Relaxed structures from a DFT study of the reaction Si-CH3 + HCl → Si-Cl + CH4 of one molecule with one Si-CH3 bond in hydrogenated amorphous silicon carbonitride (SiCN:H) with 39% H (modelled as Si36N22C28H54)

They can include metastable forms, forms that only their symmetry keeps from distorting, and reference structures, such as a clean host or a free molecule. Many lattices were held, and may come from another functional. Learned potentials proposed many of the starting structures, and made any amorphous part.

A cell of the film with the gas or its products, at a minimum along the reaction's path (28 C, 1 Cl, 55 H, 22 N and 36 Si atoms), relaxed in r2SCAN+rVV10:
142
Lattice="11.2505 -0.0813 -0.3651 -0.0861 11.3931 0.3412 -0.3669 0.3356 11.7494" pbc="T T T"
Si 7.114 0.371 -0.099
H 9.32 2.787 0.001
C 9.598 3.85 0.014
Si 11.052 8.005 0.097
H 3.653 0.782 0.212
H 6.088 1.388 0.259
H 0.237 5.848 0.267
Si 4.103 6.285 0.328
Si 2.614 8.638 0.335
Si 5.517 8.968 0.353
H 9.358 9.583 0.433
N 9.559 8.617 0.666
N 1.08 9.23 0.844
Si 8.241 7.491 0.908
N 2.711 7.063 1.022
H 9.704 4.155 1.056
N 0.07 6.447 1.075
N 4.004 9.385 1.144
H 6.148 5.164 1.237
C 6.701 8.324 1.631
C 5.286 5.669 1.69
H 8.907 11.162 1.712
C 7.825 11.294 1.837
H 9.749 6.201 2.023
Si 1.435 6.655 2.117
H 7.813 0.758 2.177
H 4.728 4.902 2.245
N 8.82 6.558 2.265
Si 1.012 9.505 2.537
Si 7.179 9.782 2.749
Si 5.838 7.063 2.835
H 9.408 9.345 2.756
H 0.03 10.578 2.773
H 10.996 4.73 2.946
Si 4.03 9.257 2.915
N 0.621 7.914 3.093
H 2.319 1.004 3.195
N 2.22 5.636 3.24
H 3.937 3.226 3.416
N 2.493 9.855 3.367
H 5.345 11.305 3.418
H 9.497 4.07 3.576
H 1.819 4.792 3.646
N 4.307 7.615 3.575
C 8.735 9.224 3.625
C 5.507 10.226 3.561
C 10.562 4.211 3.803
Si 8.688 7.342 3.835
H 11.023 3.225 3.863
H 5.238 2.169 3.993
N 7.01 6.979 4.142
C 2.045 0.859 4.244
Cl 9.792 0.808 4.339
C 4.424 2.821 4.315
H 1.029 1.249 4.357
Si 3.148 6.567 4.413
H 6.142 4.918 4.582
H 5.531 10.056 4.646
H 7.275 1.898 4.797
Si 0.427 7.946 4.805
H 7.155 0.132 4.94
Si 9.693 10.113 4.908
Si 1.926 10.462 4.903
H 6.632 6.921 5.082
C 10.116 6.967 5.099
Si 3.086 1.957 5.263
Si 5.051 4.267 5.319
C 0.222 9.773 5.304
Si 10.608 5.176 5.399
N 2.006 7.458 5.377
C 6.995 1.076 5.458
N 1.967 3.214 5.582
N 3.71 5.383 5.563
H 5.953 1.149 5.749
H 1.069 2.841 5.887
H 8.354 4.542 6.072
H 7.629 1.102 6.343
C 9.349 4.466 6.537
Si 2.388 4.595 6.486
H 8.027 9.322 6.527
C 9.11 9.526 6.58
C 2.543 9.97 6.593
H 9.553 3.399 6.719
N 0.835 5.26 6.699
H 5.126 10.601 6.739
N 3.695 1.329 6.807
H 6.516 2.998 6.756
Si 9.997 7.838 6.819
C 5.672 3.665 6.983
Si 2.222 8.071 6.972
H 6.856 6.052 7.056
Si 0.749 9.982 7.131
H 0.765 5.969 7.435
Si 3.838 10.969 7.389
H 9.106 0.6 7.618
H 4.359 7.441 7.625
Si 4.328 2.67 7.818
C 0.53 8.217 7.787
H 6.474 8.364 7.937
Si 6.437 5.005 8.047
C 3.118 4.12 8.133
N 9.111 7.036 8.115
Si 9.446 10.574 8.093
Si 9.333 5.285 8.204
C 3.417 7.412 8.194
H 6.496 11.155 8.427
H 2.246 3.766 8.71
C 0.065 10.665 8.732
H 10.627 5.001 8.902
N 6.143 8.572 8.88
H 6.145 1.733 8.982
N 3.898 10.442 9.043
H 8.088 3.431 9.059
C 7.913 4.517 9.088
Si 3.692 5.676 9.062
N 5.427 5.81 9.196
H 0.399 11.617 9.156
C 5.092 1.838 9.275
Si 3.608 8.737 9.545
Si 0.559 8.947 9.507
C 8.537 9.783 9.516
Si 6.72 10.126 9.469
Si 8.959 7.929 9.645
Si 6.029 7.242 10.007
H 5.079 2.545 10.116
N 10.628 8.124 10.159
Si 4.341 11.607 10.265
H 2.58 1.692 10.442
N 2.075 8.915 10.357
H 9.042 10.256 10.365
H 7.738 1.368 10.748
C 3.09 5.387 10.822
Si 7.847 5.072 10.871
H 1.993 5.369 10.878
C 7.74 6.988 10.873
C 2.977 0.806 10.959
H 3.429 4.358 11.021
C 4.621 7.933 10.984
C 5.826 10.709 11.055
H 10.202 4.267 11.266
H 2.066 11.494 11.407
H 6.607 4.559 11.513

A cell of the film after the reaction, with the volatile product taken out (27 C, 1 Cl, 51 H, 22 N and 36 Si atoms), relaxed in r2SCAN+rVV10:
137
Lattice="11.2505 -0.0813 -0.3651 -0.0861 11.3931 0.3412 -0.3669 0.3356 11.7494" pbc="T T T"
Si 7.125 0.368 -0.113
H 9.311 2.788 0.022
C 9.586 3.85 0.036
Si 11.053 8.013 0.098
H 3.644 0.784 0.198
H 6.106 1.385 0.261
H 0.242 5.856 0.274
Si 4.097 6.295 0.317
Si 2.614 8.654 0.328
Si 5.515 8.972 0.347
H 9.348 9.577 0.424
N 9.557 8.616 0.666
N 1.08 9.244 0.839
Si 8.24 7.487 0.904
N 2.707 7.076 1.009
H 9.682 4.158 1.078
N 0.071 6.456 1.081
N 4.005 9.398 1.141
H 6.126 5.156 1.251
C 6.7 8.325 1.623
C 5.267 5.678 1.69
H 8.932 11.136 1.677
C 7.853 11.281 1.811
H 9.747 6.192 2.017
H 7.856 0.749 2.148
Si 1.439 6.672 2.116
H 4.691 4.927 2.249
N 8.817 6.548 2.259
Si 1.015 9.528 2.53
Si 7.188 9.784 2.735
Si 5.831 7.076 2.828
H 9.418 9.331 2.765
H 0.025 10.595 2.765
Si 4.033 9.292 2.916
H 11.049 4.653 2.959
N 0.63 7.938 3.09
H 2.148 1.081 3.225
N 2.225 5.661 3.241
H 4.289 2.944 3.348
N 2.492 9.9 3.365
H 5.371 11.338 3.368
C 5.525 10.262 3.544
H 9.483 4.133 3.562
H 1.865 4.79 3.629
N 4.307 7.647 3.569
C 8.729 9.205 3.619
C 10.552 4.189 3.813
Si 8.682 7.329 3.829
H 10.918 3.164 3.899
N 7.001 6.97 4.135
C 1.975 0.888 4.289
H 5.413 2.022 4.376
C 4.551 2.702 4.386
Si 3.16 6.589 4.407
Cl 9.423 0.785 4.497
H 0.968 1.256 4.514
H 6.167 4.886 4.561
H 5.56 10.127 4.635
Si 0.421 7.963 4.801
Si 9.635 10.099 4.929
Si 1.902 10.486 4.903
H 6.622 6.913 5.074
C 10.12 6.958 5.093
Si 3.096 1.96 5.263
Si 5.078 4.249 5.313
C 0.187 9.807 5.304
Si 10.622 5.171 5.397
N 2.008 7.478 5.372
N 2.015 3.265 5.512
N 3.749 5.394 5.538
H 1.094 2.913 5.766
H 8.38 4.519 6.09
Si 2.418 4.618 6.46
H 8.008 9.261 6.543
C 9.377 4.455 6.55
C 9.089 9.474 6.592
C 2.532 9.99 6.588
H 6.511 2.939 6.746
H 9.593 3.39 6.729
N 0.857 5.265 6.683
H 5.128 10.698 6.7
N 3.65 1.35 6.831
Si 9.999 7.817 6.824
C 5.689 3.639 6.981
H 6.879 6.025 7.05
Si 2.221 8.09 6.968
Si 0.732 9.997 7.128
H 0.781 5.956 7.434
Si 3.83 10.998 7.379
H 9.02 0.567 7.556
H 4.363 7.459 7.617
Si 4.322 2.677 7.821
C 0.53 8.229 7.782
H 6.483 8.361 7.931
Si 6.454 4.986 8.046
C 3.127 4.137 8.114
N 9.126 7.013 8.128
Si 9.412 10.561 8.078
Si 9.351 5.266 8.221
C 3.42 7.425 8.184
H 6.504 11.156 8.418
H 2.244 3.79 8.678
C 0.034 10.677 8.724
H 10.642 4.98 8.923
N 6.144 8.57 8.87
H 6.141 1.753 8.996
Si 3.698 5.687 9.047
N 3.911 10.449 9.026
H 8.093 3.415 9.077
C 7.922 4.503 9.098
H 0.358 11.634 9.146
N 5.435 5.809 9.179
C 5.086 1.849 9.281
Si 3.608 8.748 9.535
Si 0.553 8.962 9.502
C 8.529 9.775 9.519
Si 6.716 10.125 9.463
Si 8.962 7.922 9.648
Si 6.03 7.241 9.998
H 5.061 2.55 10.127
N 10.631 8.13 10.159
N 2.075 8.937 10.348
Si 4.34 11.612 10.257
H 2.573 1.691 10.425
H 9.042 10.256 10.358
H 7.74 1.366 10.726
C 3.088 5.399 10.805
C 2.968 0.806 10.944
Si 7.843 5.068 10.877
H 1.99 5.388 10.853
C 7.738 6.984 10.871
H 3.419 4.368 11.005
C 4.62 7.939 10.973
C 5.823 10.712 11.047
H 10.194 4.269 11.297
H 2.057 11.495 11.392
H 6.597 4.561 11.512

A cell of the film after the reaction, with the volatile product taken out (27 C, 1 Cl, 51 H, 22 N and 36 Si atoms), relaxed in r2SCAN+rVV10:
137
Lattice="11.2505 -0.0813 -0.3651 -0.0861 11.3931 0.3412 -0.3669 0.3356 11.7494" pbc="T T T"
Si 7.129 0.367 -0.118
H 9.314 2.79 0.017
C 9.588 3.853 0.031
Si 11.053 8.014 0.095
H 3.646 0.789 0.192
H 6.113 1.39 0.25
H 0.243 5.858 0.269
Si 4.097 6.296 0.314
Si 2.614 8.655 0.325
Si 5.516 8.973 0.343
H 9.348 9.578 0.421
N 9.557 8.617 0.663
N 1.081 9.245 0.836
Si 8.24 7.487 0.9
N 2.707 7.077 1.006
H 9.684 4.161 1.073
N 0.072 6.457 1.077
N 4.005 9.399 1.138
H 6.126 5.158 1.248
C 6.7 8.326 1.619
C 5.267 5.68 1.687
H 8.933 11.148 1.684
C 7.851 11.284 1.81
H 9.747 6.192 2.013
H 7.842 0.75 2.146
Si 1.439 6.672 2.113
H 4.691 4.929 2.245
N 8.818 6.548 2.255
Si 1.015 9.53 2.526
Si 7.188 9.785 2.731
Si 5.831 7.077 2.824
H 9.419 9.331 2.763
H 0.024 10.596 2.762
Si 4.033 9.294 2.913
H 11.079 4.601 2.964
N 0.632 7.939 3.087
H 2.116 1.093 3.231
N 2.227 5.662 3.238
H 4.27 2.957 3.345
N 2.492 9.904 3.362
H 5.372 11.34 3.359
C 5.524 10.265 3.54
H 9.484 4.156 3.552
H 1.869 4.79 3.627
N 4.307 7.65 3.567
C 8.728 9.205 3.616
C 10.55 4.177 3.819
Si 8.681 7.329 3.826
H 10.871 3.141 3.935
N 7.001 6.97 4.131
C 1.964 0.889 4.295
H 5.405 2.027 4.355
C 4.542 2.707 4.379
Si 3.16 6.591 4.404
Cl 9.421 0.783 4.495
H 0.958 1.249 4.541
H 6.166 4.885 4.554
H 5.56 10.134 4.631
Si 0.42 7.963 4.798
Si 9.634 10.098 4.926
Si 1.901 10.486 4.901
H 6.621 6.915 5.071
C 10.121 6.958 5.089
Si 3.092 1.962 5.26
Si 5.077 4.249 5.308
C 0.186 9.805 5.301
Si 10.622 5.171 5.396
N 2.008 7.478 5.369
N 2.013 3.269 5.509
N 3.75 5.397 5.535
H 1.092 2.92 5.765
H 8.378 4.532 6.085
C 9.374 4.459 6.546
Si 2.418 4.621 6.457
H 8.007 9.259 6.541
C 9.088 9.473 6.589
C 2.531 9.991 6.585
H 6.514 2.941 6.739
H 9.582 3.392 6.72
N 0.856 5.265 6.684
H 5.127 10.698 6.696
N 3.649 1.352 6.827
Si 9.999 7.817 6.821
C 5.69 3.639 6.974
H 6.879 6.027 7.046
Si 2.22 8.09 6.965
Si 0.732 9.998 7.125
H 0.779 5.953 7.438
Si 3.83 10.999 7.375
H 9.018 0.566 7.553
H 4.361 7.459 7.611
Si 4.323 2.677 7.815
C 0.529 8.23 7.779
H 6.481 8.362 7.926
Si 6.454 4.987 8.042
C 3.128 4.138 8.11
N 9.126 7.014 8.125
Si 9.412 10.561 8.075
Si 9.35 5.266 8.218
C 3.42 7.425 8.181
H 6.504 11.156 8.414
H 2.246 3.79 8.674
C 0.033 10.677 8.72
H 10.64 4.979 8.92
N 6.144 8.571 8.866
H 6.144 1.755 8.992
Si 3.699 5.688 9.044
N 3.911 10.45 9.022
H 8.093 3.416 9.074
C 7.921 4.504 9.095
H 0.356 11.635 9.142
N 5.435 5.81 9.175
C 5.088 1.85 9.276
Si 3.609 8.749 9.531
Si 0.553 8.963 9.499
C 8.529 9.775 9.516
Si 6.716 10.125 9.459
Si 8.962 7.923 9.645
Si 6.031 7.242 9.994
H 5.062 2.55 10.121
N 10.631 8.131 10.156
N 2.075 8.939 10.344
Si 4.342 11.613 10.253
H 2.576 1.692 10.417
H 9.043 10.258 10.354
H 7.749 1.358 10.72
C 3.09 5.399 10.802
C 2.971 0.809 10.939
Si 7.843 5.07 10.874
H 1.992 5.383 10.851
C 7.738 6.986 10.868
H 3.425 4.369 11.002
C 4.62 7.94 10.97
C 5.824 10.712 11.044
H 10.195 4.273 11.291
H 2.059 11.498 11.388
H 6.597 4.563 11.51

A cell of the film after the gas was taken out (28 C, 54 H, 22 N and 36 Si atoms), relaxed in r2SCAN+rVV10:
140
Lattice="11.2505 -0.0813 -0.3651 -0.0861 11.3931 0.3412 -0.3669 0.3356 11.7494" pbc="T T T"
Si 7.022 0.37 -0.002
C 9.488 3.854 0.143
H 9.199 2.795 0.163
Si 10.953 8.015 0.205
H 3.537 0.788 0.301
H 6.002 1.385 0.379
H 0.146 5.86 0.378
Si 3.996 6.297 0.422
Si 2.512 8.656 0.433
Si 5.414 8.973 0.453
H 9.244 9.575 0.531
N 9.456 8.614 0.772
N 0.98 9.247 0.945
Si 8.14 7.485 1.012
N 2.606 7.078 1.114
H 9.606 4.19 1.174
N -0.028 6.457 1.187
N 3.903 9.401 1.246
H 6.021 5.154 1.359
C 6.599 8.324 1.727
C 5.163 5.68 1.796
H 8.831 11.137 1.787
C 7.752 11.282 1.924
H 9.649 6.194 2.126
Si 1.339 6.675 2.223
H 7.745 0.752 2.256
H 4.583 4.931 2.355
N 8.716 6.544 2.366
Si 0.914 9.532 2.637
Si 7.092 9.776 2.846
Si 5.729 7.077 2.933
H 9.315 9.327 2.878
H -0.079 10.599 2.866
Si 3.932 9.298 3.021
H 11.001 4.563 3.088
N 0.533 7.941 3.197
H 2 1.101 3.347
N 2.128 5.663 3.346
H 4.163 2.961 3.456
N 2.392 9.912 3.47
H 5.272 11.341 3.463
H 9.676 1.024 3.634
C 5.425 10.267 3.648
H 9.385 4.172 3.659
H 1.772 4.792 3.737
N 4.206 7.653 3.674
C 8.626 9.199 3.733
C 10.447 4.168 3.941
Si 8.58 7.334 3.937
H 10.74 3.125 4.08
N 6.898 6.964 4.239
C 1.858 0.891 4.412
H 5.3 2.026 4.457
C 4.439 2.708 4.488
Si 3.059 6.595 4.513
C 9.346 0.618 4.596
H 8.288 0.88 4.732
H 0.857 1.255 4.67
H 6.071 4.878 4.663
H 5.456 10.136 4.739
Si 0.316 7.97 4.909
Si 9.522 10.158 5.029
Si 1.796 10.484 5.012
H 6.515 6.92 5.179
C 10.02 6.957 5.198
H 9.906 1.131 5.389
Si 2.991 1.964 5.373
Si 4.978 4.25 5.418
C 0.085 9.803 5.407
Si 10.523 5.177 5.51
N 1.907 7.477 5.478
N 1.915 3.276 5.616
N 3.654 5.4 5.643
H 0.993 2.933 5.875
H 8.283 4.513 6.205
Si 2.321 4.627 6.567
H 7.907 9.254 6.647
C 9.281 4.457 6.665
C 8.989 9.471 6.695
C 2.433 9.991 6.695
N 0.758 5.266 6.797
H 5.028 10.707 6.807
N 3.547 1.354 6.939
H 6.414 2.94 6.851
H 9.505 3.395 6.851
Si 9.893 7.823 6.926
C 5.59 3.639 7.085
Si 2.12 8.091 7.073
H 6.782 6.024 7.153
Si 0.628 9.993 7.227
H 0.682 5.96 7.545
Si 3.728 11 7.486
H 8.918 0.562 7.65
H 4.262 7.463 7.72
Si 4.223 2.679 7.927
C 0.428 8.228 7.888
H 6.389 8.368 8.038
C 3.03 4.141 8.219
Si 6.356 4.988 8.151
N 9.025 7.016 8.236
Si 9.308 10.552 8.18
Si 9.251 5.272 8.334
C 3.32 7.427 8.289
H 6.405 11.16 8.527
H 2.147 3.795 8.782
C -0.07 10.678 8.824
H 10.54 4.984 9.038
N 6.046 8.575 8.976
H 6.042 1.758 9.108
N 3.813 10.452 9.133
H 7.996 3.416 9.183
C 7.822 4.503 9.206
Si 3.6 5.691 9.153
H 0.254 11.635 9.248
N 5.336 5.812 9.283
C 4.986 1.853 9.389
Si 3.507 8.75 9.64
Si 0.451 8.964 9.606
C 8.429 9.78 9.63
Si 6.616 10.129 9.572
Si 8.862 7.925 9.755
Si 5.932 7.245 10.103
H 4.958 2.553 10.235
N 10.531 8.133 10.266
Si 4.24 11.614 10.364
H 2.473 1.695 10.525
N 1.974 8.943 10.453
H 8.946 10.262 10.467
H 7.636 1.376 10.842
C 2.988 5.4 10.909
C 2.866 0.81 11.047
Si 7.741 5.069 10.984
H 1.89 5.387 10.956
C 7.638 6.986 10.977
H 3.321 4.37 11.11
C 4.52 7.941 11.078
C 5.722 10.715 11.156
H 10.088 4.252 11.384
H 1.953 11.499 11.491
H 6.495 4.561 11.618

A cell of the film with the gas or its products, at a minimum along the reaction's path (28 C, 1 Cl, 55 H, 22 N and 36 Si atoms), relaxed in r2SCAN+rVV10:
142
Lattice="11.2074 -0.1609 0 -0.1613 11.5685 -0.4409 -0.002 -0.445 11.0987" pbc="T T T"
C 5.522 8.304 -0.281
Si 3.7 2.093 -0.056
C 1.067 7.97 -0.135
H 0.118 8.475 0.102
N 3.299 3.779 0.184
N 8.071 6.77 0.2
N 6.523 10.915 0.214
C 5.591 2.333 0.314
Si 4.635 6.808 0.375
Si 7.415 5.204 0.532
H 6.252 0.255 0.703
N 5.67 5.402 0.667
H 10.055 10.58 0.669
H 1.618 7.789 0.782
N 9.047 10.523 0.788
Si 2.846 10.978 0.812
Si 4.837 3.939 1.039
H 8.555 7.236 0.962
Si 5.784 9.603 0.977
H 5.855 1.758 1.211
N 3.175 1.143 1.294
H 0.625 11.201 1.393
N 4.279 10.187 1.637
H 3.084 8.06 1.821
H 0.358 2.099 1.859
C 3.708 7.176 1.926
C 1.413 10.68 1.945
N 7.048 9.062 2.011
H 1.124 9.626 2.038
H 9.145 4.544 2.213
C 8.05 4.58 2.176
H 3.073 6.314 2.155
Si 8.551 9.836 2.335
H 7.685 3.559 2.359
H 0.552 4.647 2.445
H 6.9 8.2 2.53
H 10.445 10.954 2.579
C 4.24 3.572 2.741
H 9.506 8.735 2.653
H 4.371 7.355 2.77
Si 3.48 1.869 2.902
H 3.507 4.348 2.992
H 7.694 5.207 3.002
H 5.756 1.195 3.289
Si 0.476 2.455 3.299
N 0.562 4.173 3.342
Si 4.472 10.678 3.308
H 5.024 3.612 3.498
H 1.357 7.164 3.672
Si 1.6 11.339 3.696
C 4.803 0.917 3.758
H 5.824 7.403 3.84
N 8.484 10.811 3.883
H 9.428 2.109 3.962
C 2.001 1.681 4.063
H 3.939 6.055 4.124
N 10.313 1.66 4.203
N 2.985 10.467 4.223
Si 10.23 -0.075 4.322
N 5.827 10.042 4.27
H 9.477 5.596 4.596
H 7.188 1.87 4.656
C 1.397 6.771 4.699
Si 0.597 5.07 4.816
N 0.236 11.091 4.804
H 5.194 4.634 4.884
Si 5.768 8.421 4.926
Si 7.133 11.041 4.991
Si 3.206 6.746 5.179
H 0.818 7.475 5.313
H 8.22 8.172 5.288
C 10.055 5.132 5.406
Si 5.017 1.236 5.576
C 6.874 1.323 5.555
H 9.6 4.16 5.628
C 4.062 8.337 5.744
Si 2.234 2.485 5.802
N 1.568 4.109 5.895
C 7.352 7.917 5.914
Si 3.42 10.127 5.855
H 7.346 4.52 6.015
H 7.303 6.823 6.002
Si 4.922 4.331 6.305
H 9.941 5.764 6.29
C 4.047 2.609 6.4
H 9.54 1.875 6.537
N 4.694 -0.131 6.683
H 0.194 2.122 6.837
C 6.743 4.114 6.839
C 3.722 5.762 6.792
C 7.31 10.617 6.886
Si 0.754 -0.17 6.954
C 1.147 1.635 7.089
Si 7.251 2.307 7.092
C 2.075 10.377 7.123
Si 2.128 4.953 7.304
H 1.629 9.39 7.283
Si 4.215 7.465 7.369
H 10.16 9.68 7.421
C 9 1.836 7.49
H 1.179 6.105 7.519
Si 7.212 8.823 7.543
C 10.351 10.746 7.619
H 7.001 4.707 7.722
Si 5.868 -0.209 7.978
N 5.691 8.09 8.007
Si 8.853 0.088 8.197
Si 4.464 2.239 8.234
H 9.532 2.454 8.224
H 11.114 5.7 8.228
C 6.162 1.56 8.425
H 10.798 10.761 8.63
N 2.053 3.934 8.714
N 3.281 8.076 8.747
H 0.713 8.693 8.713
Si 2.967 10.988 8.729
Si 1.59 2.233 8.778
N 4.663 3.821 8.911
Cl 10.022 5.6 8.935
C 4.78 10.553 8.944
H 6.941 6.196 9.149
H 9.132 8.535 9.219
C 3.139 1.285 9.303
H 7.904 4.014 9.339
H 5.581 4.058 9.274
Si 4.818 8.743 9.339
C 8.059 8.774 9.309
H 3.293 6.579 9.618
Si 1.854 8.571 9.65
H 0.472 2.053 9.748
Si 3.308 4.288 9.864
C 8.377 0.411 10.031
Si 6.98 1.819 10.104
Si 7.212 7.279 10.128
N 2.383 10.141 10.241
H 5.161 -0.396 10.257
C 7.883 3.49 10.302
N 3.444 5.875 10.345
H 9.279 0.884 10.46
H 8.948 3.279 10.493
H 0.808 6.552 10.537
Si 8.013 10.344 10.498

A cell of the film with the gas or its products, at a minimum along the reaction's path (28 C, 1 Cl, 55 H, 22 N and 36 Si atoms), relaxed in r2SCAN+rVV10:
142
Lattice="11.2074 -0.1609 0 -0.1613 11.5685 -0.4409 -0.002 -0.445 11.0987" pbc="T T T"
C 5.564 8.242 -0.156
C 1.012 7.869 -0.099
Si 3.733 2.034 0.069
H 0.118 8.434 0.203
N 3.33 3.717 0.329
N 8.123 6.698 0.297
N 6.504 10.86 0.257
C 5.629 2.289 0.419
Si 4.664 6.753 0.504
Si 7.44 5.128 0.596
N 5.701 5.351 0.795
H 1.544 7.526 0.782
H 10.032 10.841 0.782
H 6.302 0.216 0.875
N 9.037 10.669 0.884
Si 2.876 10.914 0.935
H 8.5 7.181 1.107
Si 5.827 9.557 1.085
Si 4.875 3.882 1.167
H 5.908 1.713 1.311
N 3.197 1.081 1.416
H 0.619 10.973 1.503
N 4.321 10.128 1.76
H 3.044 7.987 1.857
C 3.694 7.131 2.031
H 0.276 2.148 2.063
H 7.657 3.241 2.117
C 8.043 4.27 2.149
N 7.137 9.069 2.104
C 1.455 10.566 2.074
H 9.134 4.193 2.182
H 1.272 9.492 2.215
H 3.071 6.258 2.258
H 10.217 6.818 2.39
Si 8.604 9.923 2.409
H 0.369 4.698 2.74
H 6.971 8.272 2.714
H 9.695 8.974 2.655
H 10.504 11.184 2.68
C 4.284 3.508 2.869
H 4.305 7.364 2.899
Si 3.49 1.818 3.023
H 3.57 4.3 3.127
H 7.693 4.73 3.078
H 8.626 6.95 3.189
C 9.677 6.697 3.333
H 5.758 1.15 3.405
Si 4.492 10.623 3.428
Si 0.452 2.456 3.509
H 5.071 3.527 3.623
N 0.49 4.184 3.606
H 9.727 5.669 3.67
Si 1.606 11.284 3.809
C 4.81 0.861 3.88
H 5.838 7.361 3.94
H 1.25 7.144 3.966
N 8.516 10.821 3.993
H 10.101 7.363 4.082
C 2.005 1.647 4.185
H 3.834 5.998 4.242
N 2.999 10.418 4.343
H 9.466 2.22 4.391
N 5.857 9.986 4.379
Si 10.25 -0.036 4.478
N 10.335 1.696 4.483
H 7.196 1.817 4.757
N 0.246 11.044 4.924
H 5.163 4.602 4.998
C 1.348 6.738 4.982
Si 5.784 8.367 5.043
Si 0.645 5.01 5.09
Si 7.156 11.001 5.101
Si 3.191 6.691 5.355
H 8.232 8.137 5.408
H 0.804 7.417 5.65
Si 5.035 1.181 5.694
C 6.888 1.276 5.662
Si 2.271 2.421 5.948
C 4.08 8.281 5.87
C 7.368 7.869 6.031
Si 3.435 10.075 5.974
N 1.654 4.054 6.069
H 7.334 4.449 6.082
Cl 10.026 4.937 6.13
H 7.336 6.774 6.111
Si 4.922 4.283 6.42
C 4.072 2.55 6.526
H 9.565 1.87 6.652
N 4.714 -0.19 6.792
C 6.746 4.064 6.927
C 3.744 5.711 6.949
H 0.222 2.074 6.971
C 7.332 10.569 6.992
Si 0.772 -0.223 7.076
C 1.171 1.579 7.224
Si 7.265 2.263 7.194
C 2.092 10.323 7.241
H 1.649 9.335 7.398
Si 2.139 4.921 7.506
Si 4.248 7.412 7.503
H 10.166 9.634 7.525
C 9.014 1.797 7.595
H 1.171 6.026 7.745
Si 7.235 8.778 7.657
C 10.364 10.697 7.73
H 7.019 4.682 7.789
Si 5.885 -0.263 8.087
N 5.721 8.044 8.135
Si 8.871 0.051 8.29
H 9.534 2.406 8.343
Si 4.483 2.185 8.357
C 6.176 1.505 8.523
H 10.801 10.706 8.744
H 0.743 8.677 8.815
Si 1.615 2.164 8.919
N 2.076 3.859 8.881
N 3.311 8.022 8.876
Si 2.987 10.927 8.852
N 4.686 3.757 9.051
C 4.797 10.499 9.053
H 7.004 6.158 9.236
H 9.168 8.516 9.335
C 3.166 1.222 9.431
H 5.611 4.006 9.385
H 7.928 3.989 9.361
C 8.091 8.736 9.429
Si 4.846 8.695 9.468
H 3.317 6.517 9.746
Si 1.871 8.51 9.758
H 0.495 1.965 9.884
Si 3.336 4.224 10.011
C 8.389 0.39 10.112
Si 7.002 1.785 10.183
Si 7.254 7.224 10.239
C 7.901 3.468 10.324
H 5.184 -0.447 10.361
N 2.41 10.072 10.368
H 8.963 3.256 10.533
N 3.471 5.817 10.475
H 0.66 6.537 10.456
H 9.294 0.848 10.551
Si 8.015 10.338 10.578
